Relaxed structures: Pd(111) on W-ended WC(0001) (tungsten carbide structure)

The metal film is strained to fit the substrate, and the learned potential PET-MAD placed it. DFT then relaxed the substrate's upper half and the film's two nearest planes, with the rest of the film rigid.

The substrate's slab alone (36 C and 36 W atoms), relaxed in r2SCAN+rVV10:
72
Lattice="-8.7201 5.0345 0 -8.7201 -5.0345 0 0 0 26.829" pbc="T T F"
C -7.273 -4.195 5.5
C -11.633 -1.677 5.5
C -8.727 -1.677 5.5
C -5.82 -1.677 5.5
C -2.913 -1.677 5.5
C -13.087 0.84 5.5
C -10.18 0.84 5.5
C -7.273 0.84 5.5
C -4.367 0.84 5.5
C -1.46 0.84 5.5
C -8.727 3.357 5.5
C -5.82 3.357 5.5
W -10.177 -2.516 6.59
W -7.27 -2.516 6.59
W -4.363 -2.516 6.59
W -14.537 0.001 6.59
W -11.63 0.001 6.59
W -8.723 0.001 6.59
W -5.817 0.001 6.59
W -2.91 0.001 6.59
W -0.003 0.001 6.59
W -10.177 2.518 6.59
W -7.27 2.518 6.59
W -4.363 2.518 6.59
C -7.267 -4.196 8.089
C -11.627 -1.678 8.089
C -8.72 -1.678 8.089
C -5.813 -1.678 8.089
C -2.907 -1.678 8.089
C -13.08 0.839 8.089
C -10.173 0.839 8.089
C -7.267 0.839 8.089
C -4.36 0.839 8.089
C -1.453 0.839 8.089
C -8.72 3.356 8.089
C -5.813 3.356 8.089
W -10.175 -2.518 9.46
W -7.268 -2.518 9.46
W -4.361 -2.518 9.46
W -14.535 0 9.46
W -11.628 0 9.46
W -8.721 0 9.46
W -5.815 0 9.46
W -2.908 0 9.46
W -0.001 0 9.46
W -10.175 2.517 9.46
W -7.268 2.517 9.46
W -4.361 2.517 9.46
C -7.268 -4.196 10.905
C -11.628 -1.679 10.905
C -8.722 -1.679 10.905
C -5.815 -1.679 10.905
C -2.908 -1.679 10.905
C -13.082 0.839 10.905
C -10.175 0.839 10.905
C -7.268 0.839 10.905
C -4.361 0.839 10.905
C -1.455 0.839 10.905
C -8.722 3.356 10.905
C -5.815 3.356 10.905
W -10.175 -2.518 12.26
W -7.268 -2.518 12.26
W -4.362 -2.518 12.26
W -14.535 -0.001 12.26
W -11.628 -0.001 12.26
W -8.722 -0.001 12.26
W -5.815 -0.001 12.26
W -2.908 -0.001 12.26
W -0.002 -0.001 12.26
W -10.175 2.517 12.26
W -7.268 2.517 12.26
W -4.362 2.517 12.26

The strained film alone (52 Pd atoms), relaxed in r2SCAN+rVV10:
52
Lattice="-8.7201 5.0345 0 -8.7201 -5.0345 0 0 0 26.829" pbc="T T F"
Pd -9.703 -3.755 14.655
Pd -5.007 -2.593 14.655
Pd -7.69 -1.818 14.655
Pd -10.373 -1.044 14.655
Pd -2.995 -0.656 14.655
Pd -13.056 -0.269 14.655
Pd -5.678 0.118 14.655
Pd -15.739 0.505 14.655
Pd -8.361 0.893 14.655
Pd -11.044 1.667 14.655
Pd -3.666 2.054 14.655
Pd -6.349 2.829 14.655
Pd -9.032 3.604 14.655
Pd -8.585 -4.917 16.889
Pd -6.573 -2.98 16.889
Pd -9.256 -2.206 16.889
Pd -11.939 -1.431 16.889
Pd -4.56 -1.044 16.889
Pd -14.622 -0.657 16.889
Pd -7.243 -0.269 16.889
Pd -9.927 0.505 16.889
Pd -2.548 0.893 16.889
Pd -12.61 1.28 16.889
Pd -5.231 1.667 16.889
Pd -7.914 2.442 16.889
Pd -10.597 3.216 16.889
Pd -8.138 -3.367 19.088
Pd -10.821 -2.593 19.088
Pd -13.504 -1.818 19.088
Pd -6.125 -1.431 19.088
Pd -8.808 -0.657 19.088
Pd -1.43 -0.269 19.088
Pd -11.491 0.118 19.088
Pd -4.113 0.505 19.088
Pd -14.175 0.892 19.088
Pd -6.796 1.28 19.088
Pd -9.479 2.054 19.088
Pd -12.162 2.829 19.088
Pd -7.467 3.991 19.088
Pd -9.703 -3.755 21.335
Pd -5.007 -2.593 21.335
Pd -7.69 -1.818 21.335
Pd -10.373 -1.044 21.335
Pd -2.995 -0.657 21.335
Pd -13.056 -0.269 21.335
Pd -5.678 0.118 21.335
Pd -15.74 0.505 21.335
Pd -8.361 0.892 21.335
Pd -11.044 1.667 21.335
Pd -3.666 2.054 21.335
Pd -6.349 2.829 21.335
Pd -9.032 3.603 21.335
